Relaxed surfaces of Ca3Ni4Si4 (Immm)

Miller indices refer to the conventional cell with roughly a = 4.0 Å, b = 4.1 Å, c = 22.9 Å. A slab's termination, or an adsorbate's site, needn't be the most stable one. Unless it was free, the lattice is the bulk crystal's, which may come from another functional.

A (011) slab with C added as an adsorbate (1 C, 18 Ca, 24 Ni and 24 Si atoms), relaxed in r2SCAN with the first 33 atoms held:
67
Lattice="7.9544 0 0 1.9886 11.6077 0 0 0 27.252" pbc="T T F"
Ca 7.955 0.189 6.281
Ca 3.989 7.992 6.983
Ca 7.944 7.979 6.98
Si 3.967 4.954 7.547
Si 7.966 4.915 7.553
Ni 5.97 5.906 7.747
Ni 7.947 2.623 7.785
Ni 3.984 2.691 7.819
Ni 1.985 5.938 7.759
Si 5.933 1.541 7.887
Si 2.021 1.562 7.879
Si 4.018 10.791 8.212
Si 7.914 10.777 8.206
Ni 1.991 9.695 8.364
Ni 5.964 9.657 8.545
Si 1.986 7.564 9.237
Si 5.968 7.506 9.253
Ni 3.969 6.335 9.483
Ni 7.963 6.321 9.47
Ca 1.996 3.972 9.762
Ca 5.959 3.971 9.769
Ca 3.976 0.739 10.198
Ca 7.955 0.73 10.223
Ca 3.979 9.106 10.873
Ca 7.952 9.105 10.872
Ni 5.966 6.747 11.405
Ni 1.987 6.76 11.38
Si 3.971 5.571 11.636
Si 7.96 5.569 11.625
Ni 3.977 3.334 12.011
Ni 7.954 3.337 12.021
Si 1.987 2.261 12.192
Si 5.967 2.261 12.195
Si 7.947 11.566 12.543
Si 3.987 11.569 12.55
Ni 1.984 10.482 12.719
Ni 5.957 10.481 12.72
Si 1.942 8.229 13.104
Si 5.923 8.239 13.126
Ni 3.924 7.057 13.38
Ni 7.91 7.061 13.368
Ca 1.95 4.706 13.91
Ca 5.917 4.739 13.905
Ca 8.013 1.484 14.487
Ca 4.03 1.414 14.565
Ca 3.881 9.802 14.886
Ca 7.933 9.813 14.852
Ni 1.867 7.489 15.282
Ni 5.796 7.558 15.3
Si 3.876 6.293 15.561
Si 7.835 6.338 15.559
Ni 8.025 4.125 16.218
Ni 3.966 4.108 16.369
Si 2.026 2.923 16.565
Si 6.014 3.165 16.589
Si 1.984 0.431 16.853
Ni 2.017 11.028 16.869
Ni 3.731 8.007 17.017
Ni 7.627 8.065 16.976
C 5.556 11.046 16.984
Si 6.554 0.985 17.124
Si 5.67 9.16 17.184
Si 1.678 8.882 17.282
Ni 7.427 10.695 17.379
Ca 1.868 5.786 17.748
Ca 5.826 5.979 17.775
Ca 4.082 1.631 18.324

A (011) slab with C added as an adsorbate (1 C, 18 Ca, 24 Ni and 24 Si atoms), relaxed in r2SCAN with the first 33 atoms held:
67
Lattice="7.9544 0 0 1.9886 11.6077 0 0 0 27.252" pbc="T T F"
Ca 7.955 0.189 6.281
Ca 3.989 7.992 6.983
Ca 7.944 7.979 6.98
Si 3.967 4.954 7.547
Si 7.966 4.915 7.553
Ni 5.97 5.906 7.747
Ni 7.947 2.623 7.785
Ni 3.984 2.691 7.819
Ni 1.985 5.938 7.759
Si 5.933 1.541 7.887
Si 2.021 1.562 7.879
Si 4.018 10.791 8.212
Si 7.914 10.777 8.206
Ni 1.991 9.695 8.364
Ni 5.964 9.657 8.545
Si 1.986 7.564 9.237
Si 5.968 7.506 9.253
Ni 3.969 6.335 9.483
Ni 7.963 6.321 9.47
Ca 1.996 3.972 9.762
Ca 5.959 3.971 9.769
Ca 3.976 0.739 10.198
Ca 7.955 0.73 10.223
Ca 3.979 9.106 10.873
Ca 7.952 9.105 10.872
Ni 5.966 6.747 11.405
Ni 1.987 6.76 11.38
Si 3.971 5.571 11.636
Si 7.96 5.569 11.625
Ni 3.977 3.334 12.011
Ni 7.954 3.337 12.021
Si 1.987 2.261 12.192
Si 5.967 2.261 12.195
Si 3.989 11.556 12.603
Si 7.945 11.563 12.552
Ni 1.997 10.491 12.761
Ni 5.969 10.484 12.757
Si 2.035 8.248 13.117
Si 5.963 8.249 13.139
Ni 7.981 7.087 13.348
Ni 3.995 7.056 13.38
Ca 1.981 4.713 13.87
Ca 5.983 4.735 13.853
Ca 7.92 1.514 14.444
Ca 3.944 1.451 14.611
Ca 8.022 9.788 14.888
Ca 4.066 9.896 15.127
Ni 2.056 7.484 15.274
Ni 5.978 7.48 15.292
Si 3.999 6.195 15.494
Si 7.983 6.362 15.525
Ni 7.907 4.207 16.158
Ni 3.918 4.079 16.388
Si 1.85 3.087 16.539
Si 5.97 3.116 16.505
C 3.168 0.057 16.864
Si 6.243 0.881 16.944
Ni 9.742 10.977 16.945
Si 1.522 0.732 16.996
Ni 4.04 7.764 17.012
Ni 8.025 7.997 17.02
Ni 6.677 10.888 17.112
Si 2.124 8.798 17.255
Si 5.979 8.754 17.324
Ca 1.971 5.808 17.778
Ca 6.026 5.793 17.777
Ca 3.9 1.916 18.356

A (011) slab with CH3 added as an adsorbate (1 C, 18 Ca, 3 H, 24 Ni and 24 Si atoms), relaxed in r2SCAN with the first 33 atoms held:
70
Lattice="7.9544 0 0 1.9886 11.6077 0 0 0 27.252" pbc="T T F"
Ca 7.955 0.189 6.281
Ca 3.989 7.992 6.983
Ca 7.944 7.979 6.98
Si 3.967 4.954 7.547
Si 7.966 4.915 7.553
Ni 5.97 5.906 7.747
Ni 7.947 2.623 7.785
Ni 3.984 2.691 7.819
Ni 1.985 5.938 7.759
Si 5.933 1.541 7.887
Si 2.021 1.562 7.879
Si 4.018 10.791 8.212
Si 7.914 10.777 8.206
Ni 1.991 9.695 8.364
Ni 5.964 9.657 8.545
Si 1.986 7.564 9.237
Si 5.968 7.506 9.253
Ni 3.969 6.335 9.483
Ni 7.963 6.321 9.47
Ca 1.996 3.972 9.762
Ca 5.959 3.971 9.769
Ca 3.976 0.739 10.198
Ca 7.955 0.73 10.223
Ca 3.979 9.106 10.873
Ca 7.952 9.105 10.872
Ni 5.966 6.747 11.405
Ni 1.987 6.76 11.38
Si 3.971 5.571 11.636
Si 7.96 5.569 11.625
Ni 3.977 3.334 12.011
Ni 7.954 3.337 12.021
Si 1.987 2.261 12.192
Si 5.967 2.261 12.195
Si 3.977 11.565 12.559
Si 7.956 11.562 12.57
Ni 5.967 10.485 12.741
Ni 1.988 10.486 12.751
Si 1.983 8.253 13.129
Si 5.972 8.254 13.143
Ni 3.978 7.082 13.348
Ni 7.954 7.065 13.379
Ca 1.971 4.727 13.851
Ca 5.983 4.727 13.853
Ca 3.98 1.449 14.521
Ca 7.956 1.454 14.549
Ca 3.975 9.869 15.003
Ca 7.958 9.852 15.026
Ni 1.981 7.481 15.282
Ni 5.975 7.493 15.299
Si 3.979 6.29 15.473
Si 7.953 6.286 15.543
Ni 3.982 4.09 16.087
Ni 7.956 4.151 16.217
Si 1.951 3.021 16.419
Si 6.012 3.015 16.425
Si 1.975 0.703 16.933
Si 5.986 0.691 16.936
Ni 3.982 7.919 16.953
Ni 7.946 7.864 17.047
Ni 1.996 11.143 16.984
Ni 5.965 11.215 17.064
Si 1.978 8.852 17.209
Si 5.973 8.896 17.205
Ca 2.15 5.73 17.844
Ca 5.807 5.735 17.844
Ca 3.98 2.439 18.497
C 3.977 4.81 19.8
H 3.138 5.412 20.194
H 4.834 5.386 20.196
H 3.963 3.96 20.513

A (011) slab with CH3 added as an adsorbate (1 C, 18 Ca, 3 H, 24 Ni and 24 Si atoms), relaxed in r2SCAN with the first 33 atoms held:
70
Lattice="7.9544 0 0 1.9886 11.6077 0 0 0 27.252" pbc="T T F"
Ca 7.955 0.189 6.281
Ca 3.989 7.992 6.983
Ca 7.944 7.979 6.98
Si 3.967 4.954 7.547
Si 7.966 4.915 7.553
Ni 5.97 5.906 7.747
Ni 7.947 2.623 7.785
Ni 3.984 2.691 7.819
Ni 1.985 5.938 7.759
Si 5.933 1.541 7.887
Si 2.021 1.562 7.879
Si 4.018 10.791 8.212
Si 7.914 10.777 8.206
Ni 1.991 9.695 8.364
Ni 5.964 9.657 8.545
Si 1.986 7.564 9.237
Si 5.968 7.506 9.253
Ni 3.969 6.335 9.483
Ni 7.963 6.321 9.47
Ca 1.996 3.972 9.762
Ca 5.959 3.971 9.769
Ca 3.976 0.739 10.198
Ca 7.955 0.73 10.223
Ca 3.979 9.106 10.873
Ca 7.952 9.105 10.872
Ni 5.966 6.747 11.405
Ni 1.987 6.76 11.38
Si 3.971 5.571 11.636
Si 7.96 5.569 11.625
Ni 3.977 3.334 12.011
Ni 7.954 3.337 12.021
Si 1.987 2.261 12.192
Si 5.967 2.261 12.195
Si 3.977 11.565 12.559
Si 7.956 11.562 12.57
Ni 5.966 10.485 12.742
Ni 1.988 10.486 12.751
Si 1.982 8.253 13.13
Si 5.972 8.254 13.144
Ni 3.978 7.083 13.347
Ni 7.954 7.065 13.38
Ca 1.971 4.728 13.85
Ca 5.983 4.727 13.853
Ca 3.98 1.449 14.521
Ca 7.956 1.453 14.548
Ca 3.975 9.871 15.003
Ca 7.957 9.851 15.028
Ni 1.98 7.482 15.283
Ni 5.975 7.493 15.3
Si 3.979 6.292 15.471
Si 7.953 6.286 15.544
Ni 3.983 4.088 16.079
Ni 7.956 4.152 16.22
Si 1.95 3.022 16.415
Si 6.013 3.013 16.42
Si 1.974 0.707 16.934
Si 5.986 0.689 16.937
Ni 3.981 7.923 16.95
Ni 1.998 11.143 16.986
Ni 7.945 7.86 17.052
Ni 5.964 11.216 17.065
Si 1.975 8.852 17.211
Si 5.974 8.897 17.207
Ca 2.158 5.731 17.843
Ca 5.797 5.734 17.845
Ca 3.98 2.444 18.489
C 3.972 4.787 19.702
H 3.977 5.839 20.038
H 3.078 4.38 20.217
H 4.806 4.35 20.285

A (011) slab with CH3 added as an adsorbate (1 C, 18 Ca, 3 H, 24 Ni and 24 Si atoms), relaxed in r2SCAN with the first 33 atoms held:
70
Lattice="7.9544 0 0 1.9886 11.6077 0 0 0 27.252" pbc="T T F"
Ca 7.955 0.189 6.281
Ca 3.989 7.992 6.983
Ca 7.944 7.979 6.98
Si 3.967 4.954 7.547
Si 7.966 4.915 7.553
Ni 5.97 5.906 7.747
Ni 7.947 2.623 7.785
Ni 3.984 2.691 7.819
Ni 1.985 5.938 7.759
Si 5.933 1.541 7.887
Si 2.021 1.562 7.879
Si 4.018 10.791 8.212
Si 7.914 10.777 8.206
Ni 1.991 9.695 8.364
Ni 5.964 9.657 8.545
Si 1.986 7.564 9.237
Si 5.968 7.506 9.253
Ni 3.969 6.335 9.483
Ni 7.963 6.321 9.47
Ca 1.996 3.972 9.762
Ca 5.959 3.971 9.769
Ca 3.976 0.739 10.198
Ca 7.955 0.73 10.223
Ca 3.979 9.106 10.873
Ca 7.952 9.105 10.872
Ni 5.966 6.747 11.405
Ni 1.987 6.76 11.38
Si 3.971 5.571 11.636
Si 7.96 5.569 11.625
Ni 3.977 3.334 12.011
Ni 7.954 3.337 12.021
Si 1.987 2.261 12.192
Si 5.967 2.261 12.195
Si 3.979 11.566 12.545
Si 7.953 11.564 12.559
Ni 1.989 10.49 12.732
Ni 5.967 10.487 12.721
Si 1.995 8.25 13.123
Si 5.961 8.253 13.134
Ni 3.979 7.054 13.389
Ni 7.955 7.076 13.354
Ca 1.981 4.719 13.876
Ca 5.976 4.722 13.877
Ca 3.979 1.48 14.521
Ca 7.957 1.462 14.547
Ca 7.959 9.827 14.981
Ca 3.972 9.862 14.955
Ni 1.992 7.482 15.283
Ni 5.968 7.498 15.297
Si 3.981 6.237 15.52
Si 7.952 6.356 15.524
Ni 7.964 4.154 16.14
Ni 3.975 4.112 16.389
Si 1.949 3.017 16.522
Si 6.015 3.043 16.527
Si 1.966 0.633 16.883
Si 5.999 0.675 16.863
Ni 1.98 11.133 16.949
Ni 3.98 7.878 16.97
Ni 5.988 11.197 16.974
Si 2.006 8.889 17.119
Si 5.944 8.928 17.113
Ni 7.95 7.824 17.242
Ca 1.957 5.8 17.785
Ca 5.997 5.815 17.789
Ca 3.981 2.043 18.471
C 7.953 6.974 19.136
H 7.955 5.869 19.311
H 7.091 7.338 19.712
H 8.81 7.34 19.715

A (011) slab (18 Ca, 24 Ni and 24 Si atoms), relaxed in r2SCAN with the first 33 atoms held:
66
Lattice="7.9544 0 0 1.9886 11.6077 0 0 0 27.252" pbc="T T F"
Ca 7.955 0.189 6.281
Ca 3.989 7.992 6.983
Ca 7.944 7.979 6.98
Si 3.967 4.954 7.547
Si 7.966 4.915 7.553
Ni 5.97 5.906 7.747
Ni 7.947 2.623 7.785
Ni 3.984 2.691 7.819
Ni 1.985 5.938 7.759
Si 5.933 1.541 7.887
Si 2.021 1.562 7.879
Si 4.018 10.791 8.212
Si 7.914 10.777 8.206
Ni 1.991 9.695 8.364
Ni 5.964 9.657 8.545
Si 1.986 7.564 9.237
Si 5.968 7.506 9.253
Ni 3.969 6.335 9.483
Ni 7.963 6.321 9.47
Ca 1.996 3.972 9.762
Ca 5.959 3.971 9.769
Ca 3.976 0.739 10.198
Ca 7.955 0.73 10.223
Ca 3.979 9.106 10.873
Ca 7.952 9.105 10.872
Ni 5.966 6.747 11.405
Ni 1.987 6.76 11.38
Si 3.971 5.571 11.636
Si 7.96 5.569 11.625
Ni 3.977 3.334 12.011
Ni 7.954 3.337 12.021
Si 1.987 2.261 12.192
Si 5.967 2.261 12.195
Si 3.979 11.564 12.558
Si 7.953 11.565 12.556
Ni 1.988 10.491 12.737
Ni 5.966 10.489 12.73
Si 1.995 8.256 13.116
Si 5.961 8.259 13.127
Ni 7.955 7.078 13.347
Ni 3.979 7.064 13.375
Ca 1.988 4.717 13.876
Ca 5.967 4.717 13.877
Ca 3.978 1.484 14.524
Ca 7.956 1.474 14.548
Ca 3.971 9.849 14.985
Ca 7.962 9.85 14.978
Ni 1.998 7.487 15.267
Ni 5.957 7.5 15.279
Si 3.979 6.26 15.517
Si 7.952 6.314 15.492
Ni 7.956 4.162 16.204
Ni 3.978 4.123 16.393
Si 1.948 3.03 16.539
Si 6.01 3.036 16.546
Si 1.958 0.655 16.871
Si 6 0.663 16.869
Ni 1.987 11.131 16.929
Ni 3.983 7.888 16.994
Ni 7.949 7.909 17.001
Ni 5.971 11.197 16.96
Si 1.994 8.866 17.206
Si 5.961 8.906 17.194
Ca 1.976 5.832 17.766
Ca 5.979 5.84 17.77
Ca 3.978 2.033 18.475

A (011) slab with CH3 added as an adsorbate (1 C, 18 Ca, 3 H, 24 Ni and 24 Si atoms), relaxed in r2SCAN with the first 33 atoms held:
70
Lattice="7.9544 0 0 1.9886 11.6077 0 0 0 27.252" pbc="T T F"
Ca 7.955 0.189 6.281
Ca 3.989 7.992 6.983
Ca 7.944 7.979 6.98
Si 3.967 4.954 7.547
Si 7.966 4.915 7.553
Ni 5.97 5.906 7.747
Ni 7.947 2.623 7.785
Ni 3.984 2.691 7.819
Ni 1.985 5.938 7.759
Si 5.933 1.541 7.887
Si 2.021 1.562 7.879
Si 4.018 10.791 8.212
Si 7.914 10.777 8.206
Ni 1.991 9.695 8.364
Ni 5.964 9.657 8.545
Si 1.986 7.564 9.237
Si 5.968 7.506 9.253
Ni 3.969 6.335 9.483
Ni 7.963 6.321 9.47
Ca 1.996 3.972 9.762
Ca 5.959 3.971 9.769
Ca 3.976 0.739 10.198
Ca 7.955 0.73 10.223
Ca 3.979 9.106 10.873
Ca 7.952 9.105 10.872
Ni 5.966 6.747 11.405
Ni 1.987 6.76 11.38
Si 3.971 5.571 11.636
Si 7.96 5.569 11.625
Ni 3.977 3.334 12.011
Ni 7.954 3.337 12.021
Si 1.987 2.261 12.192
Si 5.967 2.261 12.195
Si 3.986 11.563 12.592
Si 7.946 11.563 12.554
Ni 1.986 10.481 12.736
Ni 5.958 10.483 12.77
Si 1.958 8.222 13.12
Si 5.954 8.23 13.138
Ni 7.939 7.032 13.405
Ni 3.953 7.053 13.385
Ca 1.979 4.714 13.891
Ca 5.949 4.721 13.887
Ca 4.023 1.563 14.433
Ca 7.978 1.456 14.498
Ca 3.893 9.745 14.887
Ca 7.928 9.803 14.88
Ni 1.946 7.497 15.313
Ni 5.948 7.464 15.311
Si 7.926 6.163 15.558
Si 3.952 6.329 15.571
Ni 7.965 3.957 16.331
Ni 3.973 4.167 16.324
Si 2.082 3.009 16.503
Si 5.917 3.021 16.55
Si 5.992 0.745 17.04
Ni 7.943 7.852 16.977
Ni 3.889 8.069 17.026
Ni 1.976 11.322 17.028
Si 1.858 9.071 17.228
Si 5.963 8.84 17.25
Ni 7.701 10.224 17.526
Si 8.144 1.968 17.597
Ca 2.921 0.142 17.82
Ca 1.968 5.848 17.767
Ca 5.92 5.791 17.761
C 8.115 2.229 19.503
H 7.079 2.305 19.842
H 0.697 3.135 19.793
H 0.604 1.385 20.04

A (011) slab with CH3 added as an adsorbate (1 C, 18 Ca, 3 H, 24 Ni and 24 Si atoms), relaxed in r2SCAN with the first 33 atoms held:
70
Lattice="7.9544 0 0 1.9886 11.6077 0 0 0 27.252" pbc="T T F"
Ca 7.955 0.189 6.281
Ca 3.989 7.992 6.983
Ca 7.944 7.979 6.98
Si 3.967 4.954 7.547
Si 7.966 4.915 7.553
Ni 5.97 5.906 7.747
Ni 7.947 2.623 7.785
Ni 3.984 2.691 7.819
Ni 1.985 5.938 7.759
Si 5.933 1.541 7.887
Si 2.021 1.562 7.879
Si 4.018 10.791 8.212
Si 7.914 10.777 8.206
Ni 1.991 9.695 8.364
Ni 5.964 9.657 8.545
Si 1.986 7.564 9.237
Si 5.968 7.506 9.253
Ni 3.969 6.335 9.483
Ni 7.963 6.321 9.47
Ca 1.996 3.972 9.762
Ca 5.959 3.971 9.769
Ca 3.976 0.739 10.198
Ca 7.955 0.73 10.223
Ca 3.979 9.106 10.873
Ca 7.952 9.105 10.872
Ni 5.966 6.747 11.405
Ni 1.987 6.76 11.38
Si 3.971 5.571 11.636
Si 7.96 5.569 11.625
Ni 3.977 3.334 12.011
Ni 7.954 3.337 12.021
Si 1.987 2.261 12.192
Si 5.967 2.261 12.195
Si 7.942 11.554 12.538
Si 3.981 11.555 12.604
Ni 1.984 10.47 12.73
Ni 5.953 10.482 12.782
Si 1.948 8.21 13.138
Si 5.955 8.226 13.151
Ni 7.931 7.014 13.438
Ni 3.953 7.059 13.386
Ca 1.987 4.731 13.878
Ca 5.949 4.716 13.882
Ca 7.936 1.442 14.405
Ca 4.025 1.538 14.423
Ca 3.874 9.723 14.934
Ca 7.937 9.807 14.869
Ni 5.942 7.445 15.322
Ni 1.942 7.482 15.341
Si 7.927 6.116 15.588
Si 3.948 6.354 15.577
Ni 4.022 4.15 16.2
Ni 8.009 3.898 16.356
Si 2.17 3.028 16.476
Si 5.926 3.004 16.538
Ni 7.915 7.837 16.96
Ni 1.976 11.264 17.139
Si 6.024 0.747 17.157
Si 5.945 8.876 17.156
Si 1.831 9.035 17.195
Si 0.39 1.824 17.333
Ni 3.895 7.932 17.277
Ni 7.685 10.214 17.52
Ca 1.998 5.804 17.785
Ca 5.879 5.782 17.797
Ca 2.933 0.161 17.886
C 3.898 6.98 19.142
H 3.908 5.87 19.297
H 3.036 7.321 19.733
H 4.753 7.335 19.732

A (011) slab (18 Ca, 24 Ni and 24 Si atoms), relaxed in r2SCAN with the first 33 atoms held:
66
Lattice="7.9544 0 0 1.9886 11.6077 0 0 0 27.252" pbc="T T F"
Ca 7.955 0.189 6.281
Ca 3.989 7.992 6.983
Ca 7.944 7.979 6.98
Si 3.967 4.954 7.547
Si 7.966 4.915 7.553
Ni 5.97 5.906 7.747
Ni 7.947 2.623 7.785
Ni 3.984 2.691 7.819
Ni 1.985 5.938 7.759
Si 5.933 1.541 7.887
Si 2.021 1.562 7.879
Si 4.018 10.791 8.212
Si 7.914 10.777 8.206
Ni 1.991 9.695 8.364
Ni 5.964 9.657 8.545
Si 1.986 7.564 9.237
Si 5.968 7.506 9.253
Ni 3.969 6.335 9.483
Ni 7.963 6.321 9.47
Ca 1.996 3.972 9.762
Ca 5.959 3.971 9.769
Ca 3.976 0.739 10.198
Ca 7.955 0.73 10.223
Ca 3.979 9.106 10.873
Ca 7.952 9.105 10.872
Ni 5.966 6.747 11.405
Ni 1.987 6.76 11.38
Si 3.971 5.571 11.636
Si 7.96 5.569 11.625
Ni 3.977 3.334 12.011
Ni 7.954 3.337 12.021
Si 1.987 2.261 12.192
Si 5.967 2.261 12.195
Si 3.992 11.558 12.589
Si 7.941 11.554 12.551
Ni 1.987 10.477 12.73
Ni 5.96 10.48 12.783
Si 1.955 8.22 13.125
Si 5.963 8.227 13.142
Ni 7.944 7.025 13.42
Ni 3.957 7.06 13.382
Ca 1.996 4.725 13.886
Ca 5.955 4.717 13.888
Ca 7.94 1.44 14.398
Ca 4.027 1.547 14.447
Ca 3.888 9.746 14.895
Ca 7.939 9.807 14.902
Ni 1.947 7.489 15.318
Ni 5.967 7.462 15.31
Si 7.939 6.136 15.57
Si 3.97 6.349 15.57
Ni 8.024 3.91 16.344
Ni 4.034 4.188 16.281
Si 2.19 3.037 16.528
Si 5.938 3.007 16.545
Ni 7.939 7.832 16.98
Ni 3.882 8.072 17.036
Ni 1.953 11.27 17.07
Si 6 0.752 17.172
Si 0.385 1.818 17.311
Si 5.96 8.813 17.272
Si 1.843 9.041 17.258
Ni 7.679 10.212 17.551
Ca 1.998 5.849 17.775
Ca 5.957 5.766 17.774
Ca 2.854 0.036 17.928

A (013) slab (9 Ca, 12 Ni and 12 Si atoms), relaxed in r2SCAN:
33
Lattice="3.9772 0 0 1.9886 13.0032 0 0 0 26.348" pbc="T T F"
Ca 3.977 9.708 7.682
Si 3.977 12.669 8.19
Ni 1.989 11.801 8.579
Ni 1.989 8.06 9.125
Si 3.977 7.057 9.249
Ca 3.977 1.872 9.352
Si 1.989 10.065 10.015
Ni 3.977 4.961 10.138
Si 1.989 3.97 10.554
Ni 3.977 8.971 10.627
Ca 3.977 12.056 11.125
Ca 1.989 6.833 11.661
Si 1.989 1.958 11.805
Ni 3.977 0.997 12.346
Ni 1.989 9.997 12.292
Si 3.977 8.935 12.907
Ca 3.977 3.962 13.174
Si 1.989 11.992 13.441
Ni 3.977 6.927 14.002
Ni 3.977 10.929 14.055
Si 1.989 5.965 14.543
Ca 1.989 1.091 14.687
Ca 1.989 8.87 15.223
Ni 1.989 11.956 15.721
Si 1.989 3.954 15.794
Ni 3.977 2.962 16.21
Si 3.977 10.862 16.333
Ca 3.977 6.051 16.996
Si 3.977 0.867 17.099
Ni 3.977 12.867 17.223
Ni 3.977 9.126 17.769
Si 1.989 8.258 18.158
Ca 1.989 11.219 18.666

A (013) slab with C added as an adsorbate (1 C, 18 Ca, 24 Ni and 24 Si atoms), relaxed in r2SCAN with the first 34 atoms held:
67
Lattice="7.9544 0 0 1.9886 13.0032 0 0 0 26.348" pbc="T T F"
Ca 3.977 9.708 6.432
Ca 7.954 9.708 6.432
Si 3.977 12.669 6.94
Si 7.954 12.669 6.94
Ni 1.989 11.801 7.329
Ni 5.966 11.801 7.329
Ni 1.989 8.06 7.875
Ni 5.966 8.06 7.875
Si 3.977 7.057 7.999
Si 7.954 7.057 7.999
Ca 3.977 1.872 8.102
Ca 7.954 1.872 8.102
Si 1.989 10.065 8.765
Si 5.966 10.065 8.765
Ni 3.977 4.961 8.888
Ni 7.954 4.961 8.888
Si 1.989 3.97 9.304
Si 5.966 3.97 9.304
Ni 3.977 8.971 9.377
Ni 7.954 8.971 9.377
Ca 3.977 12.056 9.875
Ca 7.954 12.056 9.875
Ca 1.989 6.833 10.411
Ca 5.966 6.833 10.411
Si 1.989 1.958 10.555
Si 5.966 1.958 10.555
Ni 1.989 9.997 11.042
Ni 5.966 9.997 11.042
Ni 3.977 0.997 11.096
Ni 7.954 0.997 11.096
Si 3.977 8.935 11.657
Si 7.954 8.935 11.657
Ca 3.977 3.962 11.924
Ca 7.954 3.962 11.924
Si 1.983 11.985 12.189
Si 5.957 11.985 12.196
Ni 7.922 6.928 12.705
Ni 3.955 6.869 12.763
Ni 3.963 10.917 12.803
Ni 7.948 10.936 12.821
Si 1.93 5.935 13.287
Si 5.973 5.93 13.286
Ca 2.003 1.044 13.406
Ca 5.973 1.067 13.418
Ca 1.962 8.85 13.955
Ca 5.968 8.852 13.964
C 1.666 4.375 14.229
Si 6.163 3.912 14.473
Ni 5.936 11.918 14.476
Ni 1.961 11.967 14.466
Ni 8.273 3.069 14.841
Si 3.944 10.78 15.063
Si 7.94 10.882 15.106
Ni 4.545 2.761 15.488
Si 2.464 3.326 15.507
Ca 4.007 5.954 15.691
Ca 8.026 5.991 15.736
Si 7.977 0.963 15.775
Ni 7.936 12.954 15.94
Si 3.863 0.74 15.98
Ni 3.89 12.763 15.969
Ni 3.996 9.038 16.481
Ni 7.95 9.086 16.484
Si 5.986 8.137 16.854
Si 1.991 8.228 16.877
Ca 5.928 11.073 17.405
Ca 1.949 11.209 17.373

A (013) slab with C added as an adsorbate (1 C, 18 Ca, 24 Ni and 24 Si atoms), relaxed in r2SCAN with the first 34 atoms held:
67
Lattice="7.9544 0 0 1.9886 13.0032 0 0 0 26.348" pbc="T T F"
Ca 3.977 9.708 6.432
Ca 7.954 9.708 6.432
Si 3.977 12.669 6.94
Si 7.954 12.669 6.94
Ni 1.989 11.801 7.329
Ni 5.966 11.801 7.329
Ni 1.989 8.06 7.875
Ni 5.966 8.06 7.875
Si 3.977 7.057 7.999
Si 7.954 7.057 7.999
Ca 3.977 1.872 8.102
Ca 7.954 1.872 8.102
Si 1.989 10.065 8.765
Si 5.966 10.065 8.765
Ni 3.977 4.961 8.888
Ni 7.954 4.961 8.888
Si 1.989 3.97 9.304
Si 5.966 3.97 9.304
Ni 3.977 8.971 9.377
Ni 7.954 8.971 9.377
Ca 3.977 12.056 9.875
Ca 7.954 12.056 9.875
Ca 1.989 6.833 10.411
Ca 5.966 6.833 10.411
Si 1.989 1.958 10.555
Si 5.966 1.958 10.555
Ni 1.989 9.997 11.042
Ni 5.966 9.997 11.042
Ni 3.977 0.997 11.096
Ni 7.954 0.997 11.096
Si 3.977 8.935 11.657
Si 7.954 8.935 11.657
Ca 3.977 3.962 11.924
Ca 7.954 3.962 11.924
Si 1.996 11.982 12.198
Si 5.966 11.987 12.189
Ni 4.014 6.926 12.703
Ni 7.975 6.873 12.765
Ni 3.988 10.921 12.806
Ni 7.955 10.933 12.819
Si 2.048 5.94 13.284
Si 5.961 5.928 13.285
Ca 1.965 1.045 13.409
Ca 5.958 1.066 13.417
Ca 6.002 8.845 13.966
Ca 1.977 8.858 13.952
C 2.312 4.369 14.21
Si 5.771 3.911 14.478
Ni 2.016 11.914 14.48
Ni 5.989 11.972 14.464
Ni 3.66 3.068 14.835
Si 4.014 10.774 15.065
Si 7.961 10.891 15.105
Ni 7.391 2.751 15.487
Si 1.515 3.329 15.495
Ca 7.929 5.947 15.686
Ca 3.905 5.995 15.726
Si 3.948 0.966 15.774
Ni 7.968 12.96 15.943
Si 0.112 0.731 15.999
Ni 4.062 12.757 15.972
Ni 3.954 9.044 16.496
Ni 7.959 9.087 16.472
Si 1.962 8.111 16.823
Si 5.966 8.273 16.901
Ca 2.021 11.049 17.401
Ca 6.005 11.24 17.383

A (013) slab with C added as an adsorbate (1 C, 18 Ca, 24 Ni and 24 Si atoms), relaxed in r2SCAN with the first 34 atoms held:
67
Lattice="7.9544 0 0 1.9886 13.0032 0 0 0 26.348" pbc="T T F"
Ca 3.977 9.708 6.432
Ca 7.954 9.708 6.432
Si 3.977 12.669 6.94
Si 7.954 12.669 6.94
Ni 1.989 11.801 7.329
Ni 5.966 11.801 7.329
Ni 1.989 8.06 7.875
Ni 5.966 8.06 7.875
Si 3.977 7.057 7.999
Si 7.954 7.057 7.999
Ca 3.977 1.872 8.102
Ca 7.954 1.872 8.102
Si 1.989 10.065 8.765
Si 5.966 10.065 8.765
Ni 3.977 4.961 8.888
Ni 7.954 4.961 8.888
Si 1.989 3.97 9.304
Si 5.966 3.97 9.304
Ni 3.977 8.971 9.377
Ni 7.954 8.971 9.377
Ca 3.977 12.056 9.875
Ca 7.954 12.056 9.875
Ca 1.989 6.833 10.411
Ca 5.966 6.833 10.411
Si 1.989 1.958 10.555
Si 5.966 1.958 10.555
Ni 1.989 9.997 11.042
Ni 5.966 9.997 11.042
Ni 3.977 0.997 11.096
Ni 7.954 0.997 11.096
Si 3.977 8.935 11.657
Si 7.954 8.935 11.657
Ca 3.977 3.962 11.924
Ca 7.954 3.962 11.924
Si 1.985 11.989 12.187
Si 5.962 11.982 12.192
Ni 3.973 6.929 12.756
Ni 7.959 6.928 12.756
Ni 3.965 10.917 12.827
Ni 7.958 10.916 12.828
Si 1.989 5.994 13.339
Si 5.965 5.963 13.267
Ca 1.995 1.077 13.416
Ca 5.954 1.068 13.408
Ca 5.963 8.875 13.96
Ca 1.986 8.873 14.084
Si 1.998 3.936 14.51
Si 5.955 3.914 14.471
Ni 5.962 11.949 14.471
Ni 1.985 11.966 14.463
Ni 3.969 2.926 14.923
Ni 7.96 2.96 14.89
Si 3.987 10.878 15.107
Si 7.938 10.875 15.108
Ca 4.071 5.947 15.72
Ca 7.858 5.945 15.716
Si 7.946 0.901 15.797
Si 3.973 0.855 15.865
Ni 3.962 12.893 15.975
Ni 7.957 12.889 15.974
Ni 3.849 9.136 16.559
Ni 8.081 9.132 16.561
Si 5.965 8.313 16.816
C 1.989 9.204 16.764
Si 1.983 7.511 17.26
Ca 5.961 11.195 17.393
Ca 1.984 11.477 17.486
